Relaxed structures from a DFT study of interstitial C at the 90° Shockley partial in Si (Fd-3m)

They can include metastable forms and reference structures, such as a clean host or a free molecule. Learned potentials proposed many of the starting structures, and made any amorphous part.

The defect in the dipole's cell (CSi576), relaxed in r2SCAN:
577
Lattice="18.8602 -18.9094 0.0129 21.0645 18.9094 -0.0214 0 0 15.3992" pbc="T T T"
Si 19.634 -16.152 0.03
Si 21.822 -15.353 0.026
Si 15.067 -12.993 0.028
Si 21.73 -12.999 0.017
Si 17.289 -12.201 0.025
Si 23.914 -12.177 0.012
Si 10.55 -9.856 0.026
Si 17.261 -9.835 0.017
Si 23.883 -9.841 0.004
Si 19.488 -9.051 0.012
Si 12.786 -9.045 0.005
Si 19.522 -6.69 0.008
Si 28.301 -6.024 0.001
Si 8.258 -5.879 0.016
Si 15.072 -5.892 0.006
Si 21.751 -5.902 0.001
Si 34.791 -3.625 0.013
Si 8.184 -3.507 0.004
Si 15.172 -3.526 0.003
Si 21.863 -3.542 -0.001
Si 3.675 -2.756 0.028
Si 17.447 -2.753 0
Si 17.75 -0.405 0.008
Si 36.664 -0.413 0.006
Si 1.08 0.396 0.046
Si 34.432 0.368 0.02
Si 20.267 2.748 0.001
Si 33.989 2.714 0.045
Si 7.34 2.789 0.004
Si 13.747 2.894 0.013
Si 22.518 3.543 0.001
Si 36.206 3.549 0.024
Si 15.956 3.606 0.002
Si 29.369 5.838 0.028
Si 16.016 5.941 0.005
Si 22.621 5.902 0.002
Si 18.227 6.711 0
Si 24.866 6.677 0.007
Si 31.615 6.653 0.017
Si 24.894 9.046 0.006
Si 18.246 9.057 0.005
Si 13.844 9.832 0.018
Si 27.127 9.834 0.02
Si 20.454 9.85 0
Si 13.815 12.167 0.049
Si 20.417 12.206 0.003
Si 27.101 12.209 0.008
Si 16.009 12.947 -0.005
Si 22.627 12.996 0.002
Si 22.531 15.355 0.003
Si 18.089 16.136 0.004
Si 30.479 -3.011 0.062
Si 3.346 -0.397 0.091
Si 7.63 0.428 0.077
Si 29.339 3.44 0.06
Si 30.767 -0.728 0.209
Si 13.352 0.612 0.26
Si 11.138 0.616 1.255
C 31.585 -0.276 1.702
Si 11.721 -3.421 1.808
Si 27.88 -0.483 1.817
Si 23.351 0.387 1.843
Si 10.58 2.866 1.759
Si 18.422 -12.986 1.946
Si 25.024 -12.961 1.923
Si 20.629 -12.197 1.94
Si 13.898 -9.849 1.938
Si 20.597 -9.841 1.934
Si 27.188 -9.821 1.901
Si 16.137 -9.054 1.943
Si 29.409 -9.095 1.92
Si 22.806 -9.044 1.931
Si 29.408 -6.774 1.924
Si 16.171 -6.679 1.942
Si 22.839 -6.692 1.925
Si 9.435 -6.63 1.937
Si 18.418 -5.903 1.934
Si 25.056 -5.913 1.914
Si 11.688 -5.819 1.873
Si 25.16 -3.557 1.909
Si 18.526 -3.54 1.934
Si 27.393 -2.812 1.928
Si 14.06 -2.698 1.907
Si 20.779 -2.75 1.919
Si 33.353 -0.522 1.908
Si 21.07 -0.4 1.902
Si 37.704 0.405 1.934
Si 23.635 2.738 1.91
Si 4.074 2.761 1.941
Si 16.971 2.757 1.931
Si 19.198 3.547 1.927
Si 25.931 3.485 1.909
Si 6.226 3.606 1.908
Si 12.714 3.729 1.918
Si 32.733 5.823 1.944
Si 19.299 5.902 1.925
Si 25.996 5.865 1.919
Si 12.736 6.035 1.925
Si 14.949 6.741 1.928
Si 21.523 6.698 1.925
Si 8.343 6.765 1.859
Si 28.267 9.037 1.943
Si 14.951 9.07 1.937
Si 21.555 9.058 1.927
Si 23.78 9.847 1.928
Si 17.15 9.85 1.928
Si 17.11 12.193 1.931
Si 23.753 12.213 1.929
Si 19.303 12.991 1.928
Si 25.976 13.013 1.932
Si 19.203 15.342 1.927
Si 21.39 16.144 1.926
Si 21.075 18.503 1.938
Si 16.317 -16.142 1.958
Si 18.519 -15.343 1.955
Si 13.904 -12.237 1.952
Si 9.432 -9.033 1.952
Si 31.585 -5.946 1.995
Si 4.83 -3.531 1.956
Si 33.753 -2.846 1.954
Si 7.055 -2.704 1.962
Si 14.534 -0.372 2.006
Si 4.477 0.415 2.011
Si 16.753 0.403 1.954
Si 32.734 3.416 1.966
Si 28.254 6.639 1.965
Si 31.557 -3.597 2.054
Si 6.79 -0.338 2.112
Si 30.393 2.719 2.07
Si 30.131 0.406 2.518
Si 11.236 -0.34 3.463
Si 26.649 0.343 3.695
Si 9.469 3.68 3.694
Si 26.09 -9.072 3.832
Si 26.096 -6.745 3.84
Si 12.794 -6.623 3.829
Si 28.311 -6.044 3.846
Si 21.752 -5.901 3.847
Si 21.863 -3.544 3.837
Si 24.095 -2.754 3.827
Si 10.659 -2.646 3.756
Si 24.386 -0.404 3.772
Si 36.638 -0.408 3.849
Si 34.381 0.38 3.813
Si 20.28 2.749 3.846
Si 13.688 2.782 3.823
Si 22.531 3.54 3.833
Si 22.632 5.904 3.842
Si 9.451 6.004 3.761
Si 18.209 6.689 3.848
Si 24.879 6.684 3.839
Si 11.644 6.769 3.847
Si 18.236 9.04 3.848
Si 24.911 9.061 3.846
Si 19.643 -16.145 3.88
Si 21.83 -15.342 3.877
Si 15.074 -12.994 3.872
Si 21.733 -12.992 3.866
Si 17.295 -12.203 3.87
Si 23.926 -12.196 3.857
Si 10.549 -9.856 3.874
Si 23.89 -9.853 3.852
Si 17.267 -9.839 3.863
Si 19.492 -9.054 3.858
Si 12.779 -9.021 3.855
Si 19.526 -6.694 3.853
Si 15.057 -5.865 3.864
Si 8.321 -5.798 3.87
Si 28.34 -3.738 3.855
Si 34.81 -3.619 3.886
Si 15.132 -3.489 3.867
Si 8.308 -3.384 3.86
Si 3.65 -2.764 3.872
Si 17.426 -2.74 3.859
Si 3.33 -0.403 3.88
Si 17.733 -0.392 3.912
Si 1.096 0.405 3.862
Si 13.435 0.426 3.898
Si 20.006 0.397 3.855
Si 27.014 2.692 3.864
Si 34.002 2.731 3.866
Si 7.295 2.891 3.859
Si 15.905 3.555 3.851
Si 36.221 3.552 3.857
Si 15.994 5.907 3.851
Si 29.357 5.859 3.934
Si 31.613 6.654 3.871
Si 11.639 9.088 3.851
Si 13.85 9.832 3.862
Si 20.444 9.839 3.852
Si 27.148 9.868 3.859
Si 13.83 12.16 3.881
Si 20.409 12.195 3.852
Si 27.143 12.259 3.852
Si 16.018 12.953 3.87
Si 22.616 12.987 3.852
Si 22.515 15.344 3.851
Si 18.104 16.143 3.856
Si 30.457 -2.834 4.005
Si 29.321 3.475 4.003
Si 7.702 0.601 4.129
Si 29.875 -0.616 4.664
Si 9.907 0.606 5.126
Si 27.67 -0.618 5.554
Si 10.447 2.849 5.627
Si 11.711 -3.429 5.741
Si 23.343 0.4 5.72
Si 8.357 6.745 5.71
Si 16.305 -16.148 5.808
Si 18.511 -15.351 5.807
Si 18.416 -12.993 5.799
Si 25.023 -12.946 5.796
Si 13.945 -12.196 5.796
Si 20.624 -12.206 5.793
Si 20.588 -9.851 5.786
Si 13.917 -9.821 5.778
Si 27.195 -9.832 5.753
Si 22.795 -9.061 5.776
Si 29.401 -9.07 5.785
Si 9.428 -9.036 5.799
Si 16.153 -9.041 5.786
Si 16.183 -6.675 5.778
Si 22.816 -6.716 5.774
Si 29.401 -6.748 5.791
Si 9.433 -6.637 5.793
Si 31.601 -5.994 5.824
Si 18.428 -5.901 5.776
Si 25.025 -5.948 5.764
Si 11.681 -5.825 5.768
Si 25.084 -3.614 5.764
Si 4.813 -3.547 5.789
Si 18.539 -3.543 5.77
Si 27.291 -2.906 5.753
Si 33.709 -2.791 5.793
Si 7.024 -2.706 5.777
Si 14.021 -2.693 5.815
Si 20.791 -2.748 5.763
Si 21.093 -0.401 5.759
Si 33.442 -0.423 5.773
Si 4.312 0.408 5.834
Si 16.598 0.408 5.836
Si 37.736 0.406 5.762
Si 16.96 2.75 5.776
Si 4.077 2.772 5.79
Si 23.609 2.752 5.767
Si 19.195 3.54 5.768
Si 25.881 3.52 5.763
Si 32.866 3.528 5.814
Si 6.235 3.628 5.803
Si 12.661 3.581 5.75
Si 12.705 5.925 5.756
Si 19.298 5.899 5.771
Si 25.977 5.891 5.772
Si 32.787 5.898 5.793
Si 14.916 6.699 5.774
Si 21.525 6.688 5.769
Si 28.223 6.691 5.819
Si 14.934 9.04 5.782
Si 21.555 9.049 5.773
Si 28.253 9.07 5.797
Si 17.145 9.813 5.777
Si 23.78 9.835 5.773
Si 17.12 12.153 5.778
Si 23.747 12.2 5.774
Si 19.304 12.985 5.779
Si 25.967 12.999 5.776
Si 19.214 15.341 5.779
Si 21.401 16.146 5.781
Si 21.125 18.512 5.779
Si 31.578 -3.668 5.867
Si 6.523 -0.372 5.89
Si 14.274 -0.333 5.942
Si 30.643 2.699 5.901
Si 31.262 0.393 6.216
Si 9.813 -0.372 7.312
Si 26.719 0.344 7.525
Si 10.408 -2.679 7.599
Si 24.423 -0.408 7.624
Si 9.465 3.672 7.587
Si 9.442 5.994 7.637
Si 19.641 -16.148 7.733
Si 21.829 -15.347 7.728
Si 15.072 -12.992 7.727
Si 21.738 -12.99 7.718
Si 17.293 -12.199 7.725
Si 23.923 -12.163 7.712
Si 10.548 -9.855 7.726
Si 17.262 -9.834 7.716
Si 23.898 -9.822 7.704
Si 19.487 -9.051 7.711
Si 12.785 -9.046 7.704
Si 26.106 -9.042 7.677
Si 12.815 -6.661 7.679
Si 19.518 -6.691 7.707
Si 26.126 -6.703 7.688
Si 8.256 -5.877 7.717
Si 15.072 -5.892 7.705
Si 21.745 -5.903 7.699
Si 28.34 -5.938 7.708
Si 28.385 -3.592 7.71
Si 34.808 -3.634 7.693
Si 8.183 -3.505 7.704
Si 15.172 -3.526 7.7
Si 21.848 -3.544 7.697
Si 3.675 -2.756 7.731
Si 17.447 -2.753 7.695
Si 24.08 -2.755 7.683
Si 17.755 -0.404 7.699
Si 36.725 -0.41 7.699
Si 19.999 0.397 7.672
Si 34.514 0.37 7.674
Si 20.266 2.748 7.696
Si 27.018 2.699 7.66
Si 34.017 2.709 7.74
Si 7.339 2.789 7.704
Si 13.749 2.892 7.711
Si 29.327 3.449 7.744
Si 22.514 3.541 7.693
Si 15.958 3.604 7.699
Si 36.226 3.552 7.724
Si 29.357 5.845 7.723
Si 16.018 5.94 7.698
Si 22.619 5.901 7.698
Si 11.648 6.733 7.676
Si 18.229 6.708 7.7
Si 24.864 6.676 7.701
Si 31.608 6.654 7.712
Si 24.892 9.045 7.704
Si 11.645 9.055 7.68
Si 18.248 9.054 7.705
Si 13.85 9.82 7.711
Si 20.456 9.847 7.7
Si 27.122 9.843 7.721
Si 13.827 12.152 7.735
Si 20.42 12.203 7.703
Si 27.098 12.216 7.709
Si 16.02 12.94 7.692
Si 22.628 12.994 7.703
Si 22.531 15.353 7.706
Si 18.104 16.134 7.702
Si 30.599 -2.852 7.828
Si 3.352 -0.397 7.801
Si 1.091 0.4 7.763
Si 7.628 0.427 7.778
Si 13.356 0.61 7.959
Si 31.154 -0.616 8.364
Si 11.141 0.614 8.953
Si 33.329 -0.611 9.429
Si 11.722 -3.42 9.508
Si 27.572 -0.431 9.539
Si 10.582 2.864 9.457
Si 18.42 -12.989 9.647
Si 25.023 -12.964 9.622
Si 13.895 -12.252 9.649
Si 20.628 -12.199 9.64
Si 13.891 -9.859 9.637
Si 20.595 -9.843 9.633
Si 27.185 -9.828 9.598
Si 16.131 -9.061 9.643
Si 29.404 -9.109 9.614
Si 22.803 -9.046 9.629
Si 29.398 -6.791 9.614
Si 16.165 -6.684 9.641
Si 22.829 -6.696 9.623
Si 9.434 -6.629 9.636
Si 18.412 -5.906 9.633
Si 25.044 -5.916 9.611
Si 11.688 -5.818 9.573
Si 25.13 -3.564 9.608
Si 18.516 -3.542 9.633
Si 33.748 -2.904 9.639
Si 20.764 -2.751 9.618
Si 27.345 -2.792 9.628
Si 14.062 -2.698 9.606
Si 21.042 -0.399 9.605
Si 23.305 0.393 9.552
Si 23.618 2.742 9.611
Si 4.073 2.759 9.643
Si 16.973 2.757 9.63
Si 32.728 3.387 9.648
Si 19.2 3.544 9.627
Si 25.91 3.495 9.608
Si 6.225 3.604 9.609
Si 12.716 3.725 9.616
Si 32.718 5.805 9.634
Si 19.301 5.899 9.626
Si 25.987 5.873 9.62
Si 12.739 6.03 9.622
Si 14.953 6.733 9.625
Si 21.525 6.695 9.625
Si 8.341 6.76 9.557
Si 28.263 9.043 9.64
Si 14.956 9.059 9.631
Si 21.555 9.055 9.628
Si 17.153 9.846 9.629
Si 23.78 9.844 9.629
Si 17.114 12.19 9.632
Si 23.753 12.21 9.631
Si 19.305 12.988 9.63
Si 25.974 13.013 9.636
Si 19.202 15.339 9.63
Si 21.389 16.142 9.63
Si 16.321 -16.146 9.662
Si 18.522 -15.345 9.658
Si 9.429 -9.032 9.65
Si 31.592 -6.032 9.697
Si 31.579 -3.712 9.745
Si 4.829 -3.531 9.659
Si 7.055 -2.704 9.663
Si 14.542 -0.371 9.705
Si 4.478 0.414 9.719
Si 16.763 0.402 9.652
Si 37.696 0.401 9.654
Si 30.372 2.659 9.724
Si 28.245 6.646 9.658
Si 21.072 18.501 9.652
Si 6.791 -0.339 9.816
Si 29.757 0.354 9.924
Si 11.24 -0.341 11.163
Si 9.47 3.676 11.393
Si 26.084 -9.081 11.529
Si 26.084 -6.755 11.534
Si 12.793 -6.627 11.528
Si 28.299 -6.061 11.531
Si 21.74 -5.909 11.546
Si 28.318 -3.755 11.526
Si 21.84 -3.553 11.538
Si 24.063 -2.763 11.526
Si 10.66 -2.646 11.456
Si 24.29 -0.407 11.506
Si 36.547 -0.421 11.53
Si 34.224 0.327 11.457
Si 26.505 0.367 11.451
Si 13.69 2.782 11.524
Si 22.529 3.539 11.542
Si 22.631 5.903 11.547
Si 9.45 6 11.458
Si 18.21 6.687 11.549
Si 24.878 6.683 11.546
Si 11.644 6.76 11.543
Si 11.639 9.077 11.544
Si 24.91 9.06 11.55
Si 19.64 -16.148 11.584
Si 21.827 -15.346 11.579
Si 15.059 -13.012 11.57
Si 21.73 -12.995 11.566
Si 17.283 -12.215 11.569
Si 23.923 -12.201 11.556
Si 10.546 -9.862 11.57
Si 23.885 -9.859 11.55
Si 17.259 -9.85 11.562
Si 19.484 -9.063 11.557
Si 12.776 -9.026 11.553
Si 19.517 -6.702 11.552
Si 15.055 -5.867 11.565
Si 8.321 -5.799 11.571
Si 34.801 -3.614 11.599
Si 15.131 -3.49 11.568
Si 8.31 -3.385 11.56
Si 3.649 -2.765 11.575
Si 17.425 -2.74 11.562
Si 3.325 -0.405 11.586
Si 17.733 -0.391 11.619
Si 1.089 0.402 11.573
Si 13.439 0.425 11.597
Si 20.006 0.396 11.571
Si 20.278 2.748 11.551
Si 26.978 2.698 11.567
Si 33.976 2.702 11.553
Si 7.296 2.888 11.559
Si 36.203 3.529 11.553
Si 15.907 3.554 11.552
Si 29.349 5.842 11.611
Si 15.995 5.906 11.553
Si 31.606 6.643 11.564
Si 18.236 9.038 11.551
Si 13.858 9.798 11.563
Si 20.444 9.838 11.553
Si 27.148 9.865 11.561
Si 13.842 12.116 11.585
Si 20.408 12.194 11.555
Si 27.144 12.257 11.554
Si 16.013 12.952 11.568
Si 22.616 12.985 11.554
Si 22.513 15.342 11.553
Si 18.095 16.142 11.557
Si 30.455 -2.9 11.656
Si 29.304 3.449 11.661
Si 7.706 0.6 11.829
Si 29.863 -0.648 12.056
Si 9.911 0.606 12.826
Si 27.704 -0.636 13.174
Si 10.448 2.85 13.327
Si 27.188 -9.844 13.449
Si 11.711 -3.43 13.441
Si 27.278 -2.918 13.423
Si 8.354 6.736 13.408
Si 16.286 -16.156 13.509
Si 18.497 -15.359 13.506
Si 18.407 -13 13.498
Si 25.019 -12.952 13.494
Si 13.939 -12.201 13.494
Si 20.616 -12.212 13.492
Si 20.582 -9.856 13.485
Si 13.915 -9.825 13.477
Si 22.79 -9.068 13.475
Si 29.396 -9.09 13.478
Si 9.429 -9.042 13.497
Si 16.15 -9.045 13.485
Si 29.387 -6.774 13.476
Si 16.182 -6.678 13.479
Si 22.809 -6.721 13.471
Si 9.433 -6.641 13.492
Si 25.018 -5.956 13.459
Si 31.594 -6.041 13.511
Si 18.427 -5.904 13.478
Si 11.681 -5.827 13.467
Si 31.557 -3.725 13.523
Si 25.072 -3.619 13.45
Si 4.815 -3.549 13.488
Si 18.537 -3.545 13.475
Si 20.788 -2.751 13.472
Si 33.674 -2.808 13.508
Si 7.025 -2.707 13.476
Si 14.021 -2.693 13.517
Si 21.086 -0.402 13.488
Si 33.359 -0.448 13.509
Si 4.317 0.407 13.532
Si 16.597 0.409 13.542
Si 23.334 0.398 13.472
Si 37.666 0.391 13.453
Si 4.076 2.77 13.49
Si 16.959 2.751 13.48
Si 23.609 2.75 13.476
Si 19.194 3.54 13.472
Si 25.883 3.52 13.481
Si 32.855 3.522 13.504
Si 6.234 3.624 13.502
Si 12.661 3.582 13.451
Si 12.705 5.926 13.457
Si 19.297 5.899 13.474
Si 25.978 5.89 13.482
Si 32.781 5.894 13.487
Si 14.916 6.695 13.479
Si 21.525 6.689 13.472
Si 28.231 6.671 13.516
Si 14.934 9.035 13.494
Si 21.554 9.05 13.475
Si 28.257 9.056 13.492
Si 17.142 9.817 13.476
Si 23.78 9.835 13.476
Si 17.113 12.159 13.481
Si 23.748 12.2 13.475
Si 19.298 12.988 13.479
Si 25.969 12.996 13.477
Si 19.206 15.345 13.482
Si 21.394 16.146 13.48
Si 21.081 18.508 13.471
Si 6.526 -0.374 13.589
Si 14.272 -0.332 13.645
Si 31.124 0.416 13.638
Si 30.613 2.736 13.565
Si 9.814 -0.373 15.012
Si 26.866 0.307 15.234
Si 10.408 -2.68 15.299
Si 24.51 -0.417 15.333
Si 9.465 3.673 15.286
Si 9.442 5.995 15.337
Si 26.088 -9.074 15.376
Si 12.816 -6.661 15.378
Si 26.091 -6.746 15.384
Si 28.288 -3.709 15.378
Si 24.101 -2.754 15.385
Si 19.992 0.398 15.388
Si 27.045 2.679 15.362
Si 11.646 6.737 15.377
Si 11.642 9.059 15.382
